Relaxed structures: In0.5Ga0.5As/In0.3125Al0.25Ga0.4375As0.8125Sb0.1875 on InP(001)

Each layer is strained to the substrate's lattice, and an alloy is one quasirandom cell.

Bulk In0.3125Al0.25Ga0.4375As0.8125Sb0.1875, strained in its (001) plane (4 Al, 13 As, 7 Ga, 5 In and 3 Sb atoms), relaxed in r2SCAN+rVV10:
32
Lattice="8.3226 0 0 0 8.3226 0 0 0 11.7342" pbc="T T T"
Ga 4.152 4.151 0.634
Al 4.111 0.022 0.712
In 8.296 4.065 0.728
Al 0.07 0.095 0.806
As 6.224 0.045 2.016
As 6.1 4.127 2.104
As 2.124 0.044 2.246
Sb 2.193 4.146 2.343
In 6.136 6.267 3.596
In 6.203 2.06 3.714
Ga 2.184 6.365 3.706
Al 2.105 1.968 3.809
As 0.083 2.058 5.226
As 4.068 2.05 5.243
Sb 0.072 6.259 5.209
As 4.083 6.276 5.24
Ga 4.118 0.019 6.613
Ga 4.103 4.142 6.582
Al 0.045 0.095 6.71
Ga 0.065 4.075 6.667
As 6.207 0.031 7.886
As 6.217 4.118 7.896
As 2.131 0.023 8.093
As 2.119 4.129 8.105
Ga 2.186 6.245 9.446
In 6.132 6.253 9.405
Ga 2.131 2.064 9.53
In 6.208 2.053 9.519
As 0.105 1.961 10.944
Sb 0.08 6.341 10.948
As 4.069 2.068 11.04
As 4.074 6.259 11.032

A superlattice of the two layers (7 Al, 43 As, 21 Ga, 20 In and 5 Sb atoms), relaxed in r2SCAN:
96
Lattice="8.3226 0 0 0 8.3226 0 0 0 35.1506" pbc="T T T"
Ga 4.14 4.187 0.644
Ga 0.001 4.102 0.688
Ga 4.162 8.302 0.746
In 8.28 0.079 0.817
As 2.083 4.147 2.024
As 6.218 4.227 2.044
As 2.189 0.013 2.18
As 6.095 8.246 2.249
In 2.1 6.194 3.649
Ga 6.194 6.18 3.586
In 2.143 2.13 3.684
In 6.172 2.136 3.66
As 8.187 6.228 5.018
As 8.313 2.077 5.145
As 4.272 6.123 5.136
As 4.166 2.192 5.318
Ga 4.203 4.212 6.68
In 8.277 4.194 6.655
In 4.2 8.268 6.674
In 8.267 8.275 6.654
As 2.178 4.27 8.06
As 6.14 4.167 8.185
As 2.068 8.207 8.182
As 6.239 0.001 8.307
In 2.111 2.119 9.575
Ga 6.204 2.125 9.602
Ga 2.112 6.193 9.57
Ga 6.213 6.203 9.588
As 0.002 6.124 10.882
As 8.217 2.203 10.994
As 4.164 6.223 10.983
As 4.262 2.093 11.098
Ga 4.2 4.199 12.43
Ga 8.279 4.207 12.414
Ga 4.198 8.28 12.37
In 8.292 8.286 12.363
As 2.076 4.171 13.716
As 2.19 8.315 13.741
As 6.244 4.276 13.864
As 6.138 8.205 13.851
In 2.119 2.084 15.285
In 6.22 2.058 15.3
In 2.118 6.241 15.312
Ga 6.201 6.267 15.347
As 8.237 6.365 16.739
As 0.017 1.956 16.818
As 4.164 2.071 16.904
As 4.248 6.249 16.867
Ga 4.229 4.157 18.202
In 8.265 4.184 18.185
Al 4.165 0.005 18.263
Al 0.017 8.298 18.262
As 6.246 0.016 19.577
As 6.148 4.138 19.673
As 2.101 8.32 19.694
Sb 2.179 4.164 19.793
Al 2.088 1.956 21.24
In 6.243 2.049 21.232
In 6.144 6.264 21.159
Ga 2.191 6.355 21.198
As 4.057 2.048 22.692
As 0.114 2.052 22.723
Sb 0.097 6.255 22.724
As 4.071 6.269 22.752
Ga 4.111 0.03 24.091
Ga 4.098 4.126 24.068
Al 0.056 0.096 24.203
Ga 0.078 4.068 24.161
As 6.209 0.036 25.361
As 6.221 4.114 25.377
As 2.132 0.027 25.58
As 2.122 4.123 25.598
Ga 2.187 6.248 26.922
In 6.141 6.256 26.885
Ga 2.129 2.061 27.013
In 6.217 2.052 27.001
As 0.111 1.969 28.43
Sb 0.09 6.343 28.439
As 4.068 2.064 28.503
As 4.071 6.268 28.5
Ga 4.143 4.15 29.81
Al 4.102 0.029 29.914
Al 0.078 0.106 30.021
In 8.314 4.067 29.96
As 6.216 0.063 31.196
As 6.081 4.13 31.27
As 2.13 0.068 31.474
Sb 2.226 4.141 31.563
In 6.111 6.275 32.74
In 6.165 2.076 32.884
Ga 2.203 6.374 32.908
Al 2.134 1.981 33.068
Sb 0.042 6.207 34.321
As 0.034 2.139 34.365
As 4.108 6.298 34.439
As 4.111 2.036 34.524
